Relaxed point defects in PtLi (R-3m)

Each is one defect in a periodic cell, named by the atoms that it adds and removes. Nearby atoms may have rearranged, and its site needn't be the most stable one. Unless it was free, the lattice is the bulk crystal's, which may come from another functional.

One Li vacancy (Li23Pt24), relaxed in r2SCAN:
47
Lattice="-2.738 3.1616 -8.3835 8.2141 4.7424 0 0 -9.4849 0" pbc="T T T"
Pt 4.09 0.801 -8.352
Pt 0 3.163 -8.382
Pt 5.476 3.163 -8.377
Pt 1.384 0.8 -8.344
Pt 2.738 3.144 -8.343
Li -0.014 -4.747 -6.282
Li -1.365 -2.369 -6.288
Li 1.365 -2.374 -6.288
Li 4.109 -2.373 -6.306
Li 0.014 0.005 -6.294
Li 2.75 -0.004 -6.265
Li 5.464 0.004 -6.31
Li -1.374 2.372 -6.307
Li 1.374 2.37 -6.268
Li 4.105 2.373 -6.269
Li 2.737 4.727 -6.291
Li 5.478 4.758 -6.284
Pt 1.364 -5.536 -4.178
Pt -0.005 -3.165 -4.186
Pt 2.738 -3.163 -4.198
Pt 5.476 -3.144 -4.233
Pt -1.368 -0.784 -4.189
Pt 1.374 -0.795 -4.182
Pt 4.124 -0.801 -4.223
Pt 6.83 -0.8 -4.231
Pt 0 1.58 -4.194
Pt 2.745 1.578 -4.17
Pt 5.478 1.581 -4.191
Pt 4.108 3.959 -4.179
Li -0.114 -6.325 -2.096
Li 2.74 -6.322 -2.091
Li 1.369 -3.952 -2.096
Li 6.786 -3.852 -2.1
Li 4.165 -3.847 -2.096
Li -0.002 -1.582 -2.101
Li 2.852 -1.579 -2.096
Li 4.166 0.691 -2.091
Li 6.787 0.685 -2.096
Li 1.369 0.79 -2.096
Li 5.476 3.162 -2.096
Pt 1.364 -7.109 -0.01
Pt 2.743 -4.739 -0.005
Pt 5.474 -4.742 -0.001
Pt 1.374 -2.368 -0.014
Pt -0.007 0.003 -0.022
Pt 4.106 2.365 -0.002
Pt 6.845 2.364 -0.013
